Relaxed surfaces of Sn5ZrZnO13 (C2/m)

Miller indices refer to the conventional cell with roughly a = 45.5 Å, b = 3.2 Å, c = 6.7 Å, beta = 94.4°. A slab's termination, or an adsorbate's site, needn't be the most stable one. Unless it was free, the lattice is the bulk crystal's, which may come from another functional.

A (100) slab (26 O, 10 Sn, 2 Zn and 2 Zr atoms), relaxed in r2SCAN with the first 24 atoms held:
40
Lattice="3.2117 0 0 0 6.7803 0 0 0 36.9912" pbc="T T F"
O 1.606 3.467 12.634
O 1.606 0.134 13.366
Sn 0 0.113 14.681
O 0 2.183 14.704
Sn 1.606 3.5 14.684
O 0 4.821 14.675
O 1.606 0.104 15.98
O 1.606 3.512 16.742
Sn 1.606 0.115 18.04
O 0 1.43 18.036
Sn 0 3.506 18.043
O 0 5.581 18.045
O 1.606 3.502 19.345
O 1.606 0.12 20.099
Sn 0 0.117 21.401
O 0 2.192 21.408
Sn 1.606 3.508 21.404
O 0 4.822 21.399
O 1.606 0.111 22.702
O 1.606 3.518 23.464
O 0 1.439 24.741
Sn 1.606 0.123 24.76
Sn 0 3.51 24.763
O 0 5.582 24.769
O 0 4.659 7.525
Zn 1.606 3.957 8.15
Zn 0 6.247 8.589
O 1.606 0.184 9.232
O 1.606 3.428 9.975
O 0 5.578 11.202
Sn 1.606 0.128 11.297
O 0 1.399 11.344
Zr 0 3.465 11.29
O 1.606 3.501 26.085
O 1.606 0.133 26.797
Sn 1.606 3.509 28.073
Zr 0 0.121 28.3
O 0 4.752 28.333
O 0 2.271 28.351
O 1.606 0.116 29.44

A (001) slab (52 O, 20 Sn, 4 Zn and 4 Zr atoms), relaxed in r2SCAN with the first 32 atoms held:
80
Lattice="3.2117 0 0 1.6059 22.7429 0 0 0 28.4827" pbc="T T F"
Sn 3.212 8.98 11.948
O 3.212 6.93 12.127
Zn 1.606 12.03 12.073
Sn 1.606 5.617 12.197
O 3.212 4.321 12.279
Sn 3.212 2.266 12.432
O 3.212 0.213 12.581
Sn 3.212 21.656 12.668
O 1.606 20.358 12.752
Sn 1.606 18.306 12.907
O 1.606 16.263 13.082
O 1.606 9.139 13.248
O 1.606 13.581 13.163
Zr 3.212 14.916 13.155
O 1.606 2.361 13.744
O 3.212 18.417 14.219
O 1.606 5.738 14.264
O 3.212 21.794 14.739
O 3.212 15.016 15.235
Zr 1.606 9.239 15.328
O 3.212 10.574 15.32
O 3.212 7.892 15.401
Sn 3.212 5.849 15.576
O 3.212 3.797 15.731
Sn 1.606 2.499 15.815
O 3.212 1.199 15.902
Sn 1.606 21.889 16.05
O 1.606 19.834 16.204
Sn 3.212 18.538 16.286
Zn 3.212 12.125 16.41
O 1.606 17.225 16.356
Sn 1.606 15.175 16.534
O 1.606 5.356 7.512
O 3.212 21.296 8.008
O 3.212 7.657 8.396
O 3.212 10.274 8.386
O 3.212 14.152 8.494
Zr 1.606 8.939 8.633
Sn 3.212 5.495 8.67
O 3.212 3.33 8.833
O 3.212 0.809 8.975
Sn 1.606 2.092 9.133
Zn 3.212 12.054 9.19
Sn 1.606 21.411 9.171
O 1.606 16.723 9.292
O 1.606 19.248 9.308
Sn 3.212 18.01 9.596
Sn 1.606 14.617 9.676
O 1.606 5.566 10.127
O 1.606 12.596 10.111
O 1.606 8.845 10.586
O 3.212 21.519 10.611
O 3.212 14.976 11.02
O 1.606 2.18 11.13
O 3.212 18.189 11.582
O 3.212 10.971 11.814
O 1.606 13.184 16.669
O 1.606 5.966 16.901
O 3.212 21.975 17.352
O 1.606 9.179 17.463
O 1.606 2.636 17.872
O 3.212 15.31 17.897
O 3.212 11.559 18.372
O 3.212 18.589 18.356
Sn 3.212 9.538 18.807
Sn 1.606 6.145 18.887
O 3.212 4.907 19.175
O 3.212 7.432 19.191
Sn 3.212 2.744 19.312
Zn 1.606 12.101 19.292
Sn 3.212 22.063 19.35
O 3.212 0.603 19.508
O 1.606 20.825 19.65
Zr 3.212 15.216 19.85
Sn 1.606 18.66 19.813
O 1.606 10.003 19.989
O 1.606 13.881 20.096
O 1.606 16.498 20.086
O 1.606 2.859 20.475
O 3.212 18.799 20.97

A (601) slab (78 O, 30 Sn, 6 Zn and 6 Zr atoms), relaxed in r2SCAN with the first 53 atoms held:
120
Lattice="3.2117 0 0 1.6059 31.5471 0 0 0 29.4943" pbc="T T F"
O 1.606 3.126 11.794
O 1.606 7.91 11.893
O 1.606 12.664 12.004
O 1.606 17.437 12.105
O 1.606 22.21 12.208
O 1.606 27.018 12.242
O 3.212 0.802 12.376
O 3.212 5.53 12.408
O 3.212 10.272 12.502
O 3.212 15.043 12.596
O 3.212 19.814 12.702
Zn 3.212 31.338 12.742
O 3.212 24.606 12.804
O 3.212 29.45 12.905
Zr 1.606 4.545 13.331
Sn 1.606 9.332 13.398
Sn 1.606 14.104 13.498
Sn 1.606 18.874 13.602
Sn 1.606 23.645 13.702
Zr 1.606 28.432 13.77
O 3.212 3.528 14.195
O 3.212 8.372 14.297
Zn 3.212 1.64 14.359
O 3.212 13.164 14.398
O 3.212 17.935 14.505
O 3.212 22.705 14.599
O 1.606 0.629 14.724
O 3.212 27.448 14.693
O 1.606 5.96 14.858
O 1.606 10.768 14.892
O 1.606 15.541 14.996
O 1.606 20.314 15.096
O 1.606 25.068 15.207
O 1.606 29.851 15.306
Sn 3.212 6.917 15.752
Sn 3.212 11.692 15.837
Sn 3.212 16.458 15.939
Sn 3.212 21.231 16.038
Sn 3.212 25.997 16.14
Sn 3.212 30.772 16.225
O 1.606 7.837 16.671
O 1.606 12.621 16.77
O 1.606 17.375 16.881
O 1.606 22.148 16.981
O 3.212 0.182 17.118
O 1.606 26.921 17.084
O 3.212 5.513 17.252
O 3.212 10.241 17.284
O 3.212 14.983 17.378
O 3.212 19.754 17.472
Zn 1.606 4.502 17.618
O 3.212 24.525 17.579
O 3.212 29.317 17.68
O 1.606 27.266 7.313
Zn 3.212 26.422 7.444
O 3.212 0.687 7.458
O 3.212 5.304 7.515
O 3.212 10.113 7.608
O 3.212 14.877 7.708
O 3.212 19.67 7.825
O 3.212 24.442 7.91
Zr 3.212 31.452 8.343
Sn 1.606 4.683 8.532
Sn 1.606 9.482 8.624
Sn 1.606 14.25 8.727
Sn 1.606 19.02 8.837
O 1.606 30.122 8.908
Zr 1.606 23.755 8.97
Zn 1.606 28.24 9.063
O 3.212 3.545 9.364
O 3.212 8.358 9.458
O 3.212 13.132 9.568
O 3.212 17.891 9.655
O 3.212 22.582 9.71
O 3.212 27.333 9.786
O 1.606 1.141 9.996
O 1.606 6.032 10.047
O 1.606 10.811 10.156
O 1.606 15.583 10.256
O 1.606 20.321 10.387
O 1.606 25.018 10.456
Sn 3.212 2.171 10.861
Sn 3.212 6.983 10.968
Sn 3.212 11.751 11.073
Sn 3.212 16.522 11.172
Sn 3.212 21.28 11.284
Sn 3.212 26.117 11.338
O 1.606 2.624 17.841
Zr 1.606 9.277 18.239
Sn 1.606 14.029 18.262
Sn 1.606 18.801 18.365
Sn 1.606 23.573 18.468
Sn 1.606 28.346 18.562
Zr 3.212 1.602 18.69
O 3.212 8.241 19.051
O 3.212 13.046 19.141
Zn 3.212 6.37 19.197
O 3.212 17.816 19.235
O 3.212 22.586 19.338
O 3.212 27.36 19.433
O 1.606 0.582 19.585
O 1.606 5.373 19.615
O 1.606 15.338 19.828
O 1.606 10.61 19.851
O 1.606 20.108 19.928
O 1.606 24.879 20.033
O 1.606 29.641 20.136
O 3.212 2.954 20.294
Sn 3.212 11.75 20.694
Sn 3.212 16.429 20.712
Sn 3.212 21.199 20.814
Sn 3.212 25.977 20.911
Sn 3.212 30.716 21.04
Sn 1.606 4.074 21.177
O 1.606 12.374 21.721
O 1.606 17.009 21.755
O 1.606 21.773 21.86
O 1.606 26.556 21.955
O 1.606 31.273 22.096
O 3.212 4.704 22.192

A (201) slab (52 O, 20 Sn, 4 Zn and 4 Zr atoms), relaxed in r2SCAN with the first 34 atoms held:
80
Lattice="3.2117 0 0 1.6059 24.1789 0 0 0 28.2959" pbc="T T F"
O 1.606 2.066 11.907
O 1.606 20.472 11.864
Sn 1.606 5.677 11.976
O 1.606 9.293 12.046
O 3.212 15.053 12.006
Zn 1.606 16.125 12.08
Zr 3.212 19.199 12.311
O 3.212 4.454 12.423
O 3.212 22.857 12.353
O 1.606 17.919 12.692
Sn 3.212 13.163 12.813
Sn 3.212 2.524 13.14
O 3.212 11.244 13.558
O 3.212 0.595 13.862
O 1.606 6.393 13.924
Sn 1.606 10.003 13.992
O 1.606 13.678 14.017
O 3.212 19.877 14.279
Sn 3.212 23.552 14.304
O 1.606 2.983 14.372
O 3.212 8.782 14.434
O 1.606 22.311 14.738
Sn 3.212 6.852 15.156
Sn 1.606 20.392 15.483
O 3.212 15.636 15.604
O 3.212 4.922 15.873
O 1.606 10.698 15.943
Zr 1.606 14.356 15.985
O 1.606 0.084 16.25
Zn 3.212 17.43 16.216
Sn 1.606 3.699 16.32
O 1.606 18.503 16.29
O 1.606 7.31 16.389
O 3.212 13.083 16.432
O 1.606 22.27 7.35
O 1.606 4.445 7.548
Sn 3.212 21.223 7.973
O 3.212 17.171 8.059
O 1.606 19.861 8.19
Sn 3.212 4.481 8.738
Sn 1.606 17.951 9.05
O 3.212 13.352 9.081
O 3.212 2.429 9.271
Zn 3.212 15.322 9.361
O 1.606 8.329 9.601
Zr 1.606 12.135 9.669
O 3.212 10.823 9.815
O 3.212 21.97 9.892
O 1.606 16.125 10.03
Sn 1.606 1.366 10.05
O 1.606 4.824 10.073
O 3.212 0.112 10.289
O 3.212 18.625 10.302
Sn 3.212 8.806 10.687
Sn 1.606 22.325 11.15
O 3.212 6.851 11.529
O 1.606 12.614 11.571
O 3.212 20.941 16.725
O 3.212 2.525 16.767
Sn 3.212 11.231 17.146
Sn 3.212 0.57 17.609
O 3.212 9.265 18.006
O 1.606 14.93 17.994
O 1.606 4.553 18.223
Sn 1.606 8.01 18.246
O 3.212 17.43 18.266
O 1.606 11.586 18.404
O 1.606 22.732 18.481
Zr 3.212 21.42 18.627
O 1.606 1.048 18.695
Zn 1.606 18.234 18.935
O 3.212 6.947 19.025
Sn 3.212 15.605 19.246
O 1.606 20.203 19.215
Sn 3.212 4.895 19.558
O 3.212 13.695 20.106
O 1.606 16.384 20.237
Sn 1.606 12.332 20.323
O 1.606 4.931 20.748
O 3.212 11.285 20.946
